Relaxed structures: Pm-3m TiRu(100) on Pna21 BeSiN2(010)

5 cells of TiRu(100) on 2 of BeSiN2(010), with [02-1] along [101]; the film is strained by +2.6% and −3.5% in the plane and +0.3% along its normal. The learned potential PET-MAD placed the film on the substrate, for up to three pairs of terminations. DFT then relaxed up to 6 Å on each side of the interface, with the rest of the substrate held and the rest of the film rigid, and the same atoms of each slab alone.

The interface (24 Be, 48 N, 20 Ru, 24 Si and 20 Ti atoms), relaxed in r2SCAN+rVV10:
136
Lattice="4.6722 4.9695 0 -4.6722 4.9695 0 0 0 43.2" pbc="T T F"
N 0.585 2.895 7.487
N 0.585 7.865 7.487
N -1.701 4.52 7.553
N 2.971 4.52 7.553
Si -2.487 3.055 7.716
Si 2.185 3.055 7.716
Be -0.096 4.339 7.709
Be -0.096 9.309 7.709
Be 0.004 2.042 8.827
Be 0.004 7.011 8.827
N -1.753 2.042 8.876
N -4.078 5.344 8.927
N 0.595 5.344 8.927
Si -2.332 5.393 8.899
Si 2.341 5.393 8.899
N -1.753 7.012 8.876
N -1.748 4.585 10.344
N 2.925 4.585 10.344
Be -2.342 2.905 10.4
N 0.569 2.905 10.379
Be 2.33 2.905 10.4
Si 0.003 4.543 10.37
N 0.569 7.874 10.379
Si 0.003 9.512 10.37
N -1.746 2.091 11.803
Si 0.003 2.063 11.786
N -4.108 5.394 11.772
Be -2.335 5.38 11.785
N 0.564 5.394 11.772
Be 2.338 5.38 11.785
Si 0.003 7.032 11.786
N -1.746 7.06 11.803
Si -2.333 2.907 13.221
N 0.59 2.878 13.204
Si 2.339 2.907 13.221
N -1.772 4.547 13.239
N 2.9 4.547 13.239
Be 0.001 4.559 13.222
N 0.59 7.848 13.204
Be 0.002 9.529 13.222
N -1.772 2.062 14.637
N -1.772 7.032 14.637
Be 0.001 2.075 14.654
N -4.082 5.363 14.672
Si -2.333 5.391 14.655
N 0.59 5.363 14.672
Si 2.339 5.391 14.655
Be 0.002 7.044 14.654
Be -2.335 2.895 16.092
N 0.564 2.907 16.108
Be 2.338 2.895 16.092
Si 0.003 4.548 16.091
N -1.746 4.576 16.073
N 2.926 4.576 16.073
N 0.564 7.876 16.108
Si 0.003 9.517 16.091
N -1.746 2.091 17.542
Si 0.003 2.063 17.525
N -4.108 5.392 17.507
Be -2.335 5.38 17.524
N 0.564 5.392 17.507
Be 2.338 5.38 17.524
Si 0.003 7.032 17.525
N -1.746 7.06 17.542
N 0.59 2.882 18.936
N 0.588 7.853 18.942
Si -2.336 2.901 18.963
Si 2.337 2.911 18.962
N -1.767 4.543 18.956
N 2.903 4.549 18.983
Be 0.009 4.563 18.952
Be -0.002 9.523 18.967
Si -2.346 5.393 20.341
N -1.773 2.07 20.39
Be -0.006 2.073 20.377
N -4.09 5.358 20.421
N 0.596 5.39 20.396
Si 2.348 5.399 20.396
N -1.778 7.034 20.384
Be 0.002 7.064 20.402
N 0.561 2.947 21.762
N -1.755 4.596 21.783
Si -0.002 4.572 21.799
N 2.939 4.572 21.837
Be -2.372 2.89 21.905
Be 2.345 2.928 21.882
N 0.554 7.877 21.86
Si 0.02 9.528 21.891
Be -2.457 5.681 22.826
Be 2.279 5.481 23.115
Si -0.036 2.251 23.232
N 0.6 5.316 23.239
N -4.043 5.522 23.235
N -1.799 2.022 23.35
Si 0.021 6.996 23.324
N -1.727 7.002 23.384
Ti 0.527 4.211 25.166
Ti 1.723 7.352 25.205
Ti -0.377 1.173 25.312
Ti -2.324 5.452 25.299
Ti -1.211 8.076 25.26
Ru 2.434 5.202 26.72
Ru 1.511 2.257 26.791
Ru -1.264 3.307 26.766
Ru -0.338 6.25 26.752
Ru 0.601 9.212 26.786
Ti -0.362 1.262 28.348
Ti 0.583 4.25 28.322
Ti 1.526 7.231 28.322
Ti -1.274 8.229 28.339
Ti -2.214 5.25 28.358
Ru 1.52 2.265 29.843
Ru -1.282 3.257 29.842
Ru 2.453 5.246 29.831
Ru -0.342 6.24 29.838
Ru 0.589 9.219 29.846
Ti -0.347 1.269 31.416
Ti 0.587 4.251 31.416
Ti -2.216 5.245 31.416
Ti 1.521 7.232 31.416
Ti -1.282 8.226 31.416
Ru 1.524 2.263 32.883
Ru -1.28 3.257 32.883
Ru 2.458 5.245 32.883
Ru -0.345 6.239 32.883
Ru 0.589 9.22 32.883
Ti -0.346 1.267 34.529
Ti 0.589 4.248 34.529
Ti -2.215 5.242 34.529
Ti 1.523 7.23 34.529
Ti -1.28 8.224 34.529
Ru 1.524 2.262 35.771
Ru -1.28 3.256 35.771
Ru 2.458 5.243 35.771
Ru -0.345 6.237 35.771
Ru 0.589 9.219 35.771

The strained slab of Pm-3m TiRu(100) alone (20 Ru and 20 Ti atoms), relaxed in r2SCAN+rVV10:
40
Lattice="4.6722 4.9695 0 -4.6722 4.9695 0 0 0 24" pbc="T T F"
Ti -0.372 1.276 6.785
Ti 0.562 4.258 6.785
Ti -2.241 5.251 6.785
Ti 1.497 7.239 6.785
Ti -1.306 8.233 6.785
Ru 1.497 2.273 8.181
Ru -1.307 3.267 8.181
Ru 2.431 5.255 8.181
Ru -0.372 6.249 8.181
Ru 0.562 9.23 8.181
Ti -0.372 1.278 9.797
Ti 0.562 4.26 9.797
Ti -2.241 5.254 9.797
Ti 1.497 7.242 9.797
Ti -1.307 8.236 9.797
Ru 1.496 2.272 11.282
Ru -1.307 3.266 11.282
Ru 2.431 5.254 11.282
Ru -0.373 6.248 11.282
Ru 0.562 9.23 11.282
Ti -0.373 1.278 12.866
Ti 0.561 4.26 12.866
Ti -2.242 5.254 12.866
Ti 1.495 7.242 12.866
Ti -1.308 8.236 12.866
Ru 1.498 2.272 14.332
Ru -1.305 3.266 14.332
Ru 2.432 5.254 14.332
Ru -0.371 6.248 14.332
Ru 0.563 9.23 14.332
Ti -0.372 1.276 15.978
Ti 0.563 4.258 15.978
Ti -2.241 5.252 15.978
Ti 1.497 7.239 15.978
Ti -1.306 8.233 15.978
Ru 1.498 2.271 17.22
Ru -1.306 3.265 17.22
Ru 2.432 5.253 17.22
Ru -0.371 6.247 17.22
Ru 0.563 9.228 17.22

The interface (24 Be, 48 N, 20 Ru, 24 Si and 20 Ti atoms), relaxed in r2SCAN+rVV10:
136
Lattice="4.6722 4.9695 0 -4.6722 4.9695 0 0 0 43.2" pbc="T T F"
N -1.684 2.101 7.475
N -4.053 5.425 7.539
N 0.619 5.425 7.539
N -1.684 7.07 7.475
Be -0.122 1.942 7.683
Si -2.417 5.641 7.728
Si 2.255 5.641 7.728
Be -0.122 6.911 7.683
Be -2.321 2.931 8.829
Be 2.351 2.931 8.829
N 0.571 2.904 8.92
Si 0.01 4.538 8.882
N -1.736 4.565 8.871
N 2.936 4.565 8.871
N 0.571 7.874 8.92
Si 0.01 9.508 8.882
N -4.112 5.381 10.329
N 0.56 5.381 10.329
N -1.741 2.089 10.367
Si 0.004 2.058 10.354
Be -2.338 5.383 10.388
Be 2.334 5.383 10.388
Si 0.004 7.027 10.354
N -1.741 7.059 10.367
Si -2.333 2.907 11.775
N 0.593 2.878 11.761
Si 2.339 2.907 11.775
N -1.772 4.547 11.793
N 2.9 4.547 11.793
Be 0.001 4.559 11.777
N 0.593 7.847 11.761
Be 0.002 9.529 11.777
N -1.772 2.062 13.192
Be 0.001 2.075 13.208
N -4.082 5.363 13.227
Si -2.333 5.391 13.21
N 0.59 5.363 13.227
Si 2.339 5.391 13.21
N -1.772 7.032 13.192
Be 0.002 7.044 13.208
Be -2.335 2.895 14.646
Be 2.338 2.895 14.646
Si 0.003 4.548 14.645
N -1.746 4.576 14.628
N 2.926 4.576 14.628
Si 0.003 9.517 14.645
N 0.564 2.907 14.663
N 0.564 7.876 14.663
N -1.746 2.091 16.096
Si 0.003 2.063 16.079
N -4.108 5.392 16.061
Be -2.335 5.38 16.078
N 0.564 5.392 16.061
Be 2.338 5.38 16.078
Si 0.003 7.032 16.079
N -1.746 7.06 16.096
Si -2.333 2.907 17.514
N 0.59 2.878 17.497
Si 2.339 2.907 17.514
N -1.772 4.547 17.532
N 2.9 4.547 17.532
Be 0.001 4.559 17.515
N 0.59 7.848 17.497
Be 0.002 9.529 17.515
N -1.771 2.063 18.926
Be -0.002 2.073 18.936
N -1.772 7.031 18.929
Be -0.001 7.043 18.948
N -4.083 5.361 18.966
Si -2.333 5.391 18.957
N 0.594 5.37 18.954
Si 2.345 5.391 18.95
Be -2.345 2.897 20.373
N 0.562 2.909 20.382
Be 2.338 2.889 20.382
N -1.748 4.575 20.38
Si -0.004 4.551 20.351
N 2.927 4.568 20.37
N 0.557 7.86 20.41
Si 0.006 9.5 20.374
Si -0.001 2.039 21.782
N -1.751 2.058 21.769
N -4.091 5.388 21.798
N 0.549 5.395 21.799
Be 2.338 5.38 21.847
N -1.769 7.062 21.833
Be -2.326 5.38 21.933
Si -0.031 7.05 21.858
Be -0.155 4.36 22.904
Be -0.11 9.494 23.068
N 0.57 2.891 23.175
Si 2.315 2.981 23.249
N 0.549 7.961 23.229
Si -2.3 2.788 23.251
N 2.926 4.63 23.319
N -1.702 4.484 23.395
Ti 2.689 5.765 25.114
Ti -0.864 7.923 25.227
Ti 0.879 2.147 25.256
Ti -2.853 3.918 25.272
Ti -0.381 4.995 25.356
Ru 1.745 3.97 26.742
Ru 4.566 4.995 26.71
Ru -1.051 2.981 26.789
Ru -1.999 5.98 26.809
Ru 0.829 6.913 26.786
Ti 0.821 1.995 28.349
Ti -2.932 3.966 28.343
Ti 2.685 5.964 28.306
Ti -1.045 7.961 28.334
Ti -0.118 4.969 28.374
Ru -1.056 2.974 29.846
Ru 1.753 3.975 29.839
Ru 4.552 4.97 29.83
Ru 0.818 6.953 29.849
Ru -1.987 5.962 29.852
Ti 0.815 1.987 31.421
Ti -2.923 3.975 31.421
Ti -0.119 4.969 31.421
Ti 2.684 5.963 31.421
Ti -1.054 7.951 31.421
Ru -1.056 2.981 32.888
Ru 1.747 3.975 32.888
Ru 4.551 4.969 32.888
Ru -1.99 5.963 32.888
Ru 0.813 6.957 32.888
Ti 0.814 1.985 34.533
Ti -2.924 3.973 34.533
Ti -0.121 4.967 34.533
Ti 2.683 5.96 34.533
Ti -1.055 7.948 34.533
Ru -1.056 2.98 35.775
Ru 1.748 3.974 35.775
Ru 4.551 4.967 35.775
Ru -1.99 5.961 35.775
Ru 0.813 6.955 35.775

The interface (24 Be, 48 N, 20 Ru, 24 Si and 20 Ti atoms), relaxed in r2SCAN+rVV10:
136
Lattice="4.6722 4.9695 0 -4.6722 4.9695 0 0 0 43.2" pbc="T T F"
N 0.585 2.895 7.514
N 0.585 7.865 7.514
N -1.701 4.52 7.58
N 2.971 4.52 7.58
Si -2.487 3.055 7.742
Si 2.185 3.055 7.742
Be -0.096 4.339 7.735
Be -0.096 9.309 7.735
N -1.753 2.042 8.902
Be 0.004 2.042 8.853
Si -2.332 5.393 8.925
Si 2.341 5.393 8.925
N -1.753 7.012 8.902
Be 0.004 7.011 8.853
N -4.078 5.344 8.954
N 0.595 5.344 8.954
Be -2.342 2.905 10.427
N 0.569 2.905 10.406
Be 2.33 2.905 10.427
Si 0.003 4.543 10.396
N -1.748 4.585 10.371
N 2.925 4.585 10.371
N 0.569 7.874 10.406
Si 0.003 9.512 10.396
N -1.746 2.091 11.83
Si 0.003 2.063 11.812
N -4.108 5.394 11.799
Be -2.335 5.38 11.811
N 0.564 5.394 11.799
Be 2.338 5.38 11.811
Si 0.003 7.032 11.812
N -1.746 7.06 11.83
Si -2.333 2.907 13.248
N 0.59 2.878 13.231
Si 2.339 2.907 13.248
Be 0.001 4.559 13.249
N 0.59 7.848 13.231
Be 0.002 9.529 13.249
N -1.772 4.547 13.266
N 2.9 4.547 13.266
N -1.772 2.062 14.664
Be 0.001 2.075 14.681
N -4.082 5.363 14.699
Si -2.333 5.391 14.682
N 0.59 5.363 14.699
Si 2.339 5.391 14.682
N -1.772 7.032 14.664
Be 0.002 7.044 14.681
Be -2.335 2.895 16.118
N 0.564 2.907 16.135
Be 2.338 2.895 16.118
Si 0.003 4.548 16.117
N -1.746 4.576 16.1
N 2.926 4.576 16.1
N 0.564 7.876 16.135
Si 0.003 9.517 16.117
N -4.108 5.392 17.533
N 0.564 5.392 17.533
N -1.746 2.091 17.568
Si 0.003 2.063 17.551
Be -2.335 5.38 17.55
Be 2.338 5.38 17.55
Si 0.003 7.032 17.551
N -1.746 7.06 17.568
Si -2.335 2.908 18.983
N 0.59 2.88 18.974
Si 2.338 2.902 18.991
N -1.769 4.547 18.996
N 2.902 4.544 18.986
Be -0.001 4.552 18.996
N 0.588 7.846 18.971
Be 0.005 9.528 18.977
N -1.77 2.06 20.389
Be 0.002 2.081 20.434
N -4.078 5.369 20.418
Si -2.323 5.394 20.409
Si 2.33 5.391 20.384
N -1.773 7.034 20.411
Be -0.007 7.026 20.427
N 0.586 5.353 20.454
N -1.724 4.566 21.829
N 2.918 4.573 21.81
N 0.552 7.879 21.847
Si -0.012 9.502 21.815
Be -2.331 2.922 21.862
N 0.591 2.914 21.924
Be 2.321 2.885 21.93
Si 0.027 4.553 21.919
Be 2.302 5.617 22.972
Be -2.416 5.429 23.096
N -1.716 2.101 23.195
N -4.084 5.319 23.214
Si -0.019 2.015 23.319
N 0.664 5.481 23.287
N -1.78 6.923 23.349
Si -0.001 7.181 23.357
Ru 0.303 9.022 25.091
Ru 1.43 2.001 25.209
Ru -1.638 2.858 25.18
Ru -0.755 5.889 25.199
Ru 1.957 4.998 25.279
Ti -0.69 1.027 26.532
Ti 0.257 3.9 26.572
Ti -2.553 4.878 26.578
Ti 1.18 6.939 26.562
Ti -1.566 8.058 26.558
Ru 1.192 1.959 28.17
Ru -1.615 2.954 28.18
Ru 2.14 4.958 28.185
Ru -0.679 5.929 28.17
Ru 0.262 8.924 28.161
Ti -0.674 0.973 29.65
Ti -1.613 7.926 29.643
Ti 0.258 3.955 29.651
Ti -2.545 4.949 29.653
Ti 1.187 6.929 29.654
Ru 1.191 1.964 31.215
Ru -1.613 2.958 31.215
Ru 2.125 4.946 31.215
Ru -0.678 5.94 31.215
Ru 0.256 8.921 31.215
Ti -0.679 0.972 32.731
Ti 0.256 3.954 32.731
Ti -2.548 4.948 32.731
Ti 1.19 6.936 32.731
Ti -1.613 7.929 32.731
Ru 1.191 1.962 34.315
Ru -1.612 2.956 34.315
Ru 2.126 4.944 34.315
Ru -0.678 5.938 34.315
Ru 0.257 8.919 34.315
Ti -0.676 0.978 35.744
Ti 0.258 3.96 35.744
Ti -2.545 4.954 35.744
Ti 1.193 6.941 35.744
Ti -1.61 7.935 35.744

The strained slab of Pm-3m TiRu(100) alone (20 Ru and 20 Ti atoms), relaxed in r2SCAN+rVV10:
40
Lattice="4.6722 4.9695 0 -4.6722 4.9695 0 0 0 24" pbc="T T F"
Ru 1.192 1.923 6.754
Ru -1.612 2.917 6.754
Ru 2.126 4.904 6.754
Ru -0.677 5.898 6.754
Ru 0.257 8.88 6.754
Ti -0.677 0.929 8.025
Ti 0.257 3.911 8.025
Ti -2.546 4.905 8.025
Ti 1.192 6.892 8.025
Ti -1.612 7.886 8.025
Ru 1.192 1.923 9.665
Ru -1.612 2.917 9.665
Ru 2.126 4.905 9.665
Ru -0.677 5.899 9.665
Ru 0.257 8.88 9.665
Ti -0.677 0.929 11.123
Ti 0.257 3.911 11.123
Ti -2.546 4.905 11.123
Ti 1.192 6.893 11.123
Ti -1.612 7.887 11.123
Ru 1.192 1.923 12.695
Ru -1.612 2.917 12.695
Ru 2.126 4.905 12.695
Ru -0.677 5.899 12.695
Ru 0.257 8.88 12.695
Ti -0.678 0.931 14.211
Ti 0.256 3.913 14.211
Ti -2.547 4.907 14.211
Ti 1.191 6.894 14.211
Ti -1.612 7.888 14.211
Ru 1.192 1.921 15.795
Ru -1.611 2.915 15.795
Ru 2.126 4.903 15.795
Ru -0.677 5.896 15.795
Ru 0.258 8.878 15.795
Ti -0.675 0.937 17.224
Ti 0.259 3.918 17.224
Ti -2.544 4.912 17.224
Ti 1.194 6.9 17.224
Ti -1.609 7.894 17.224
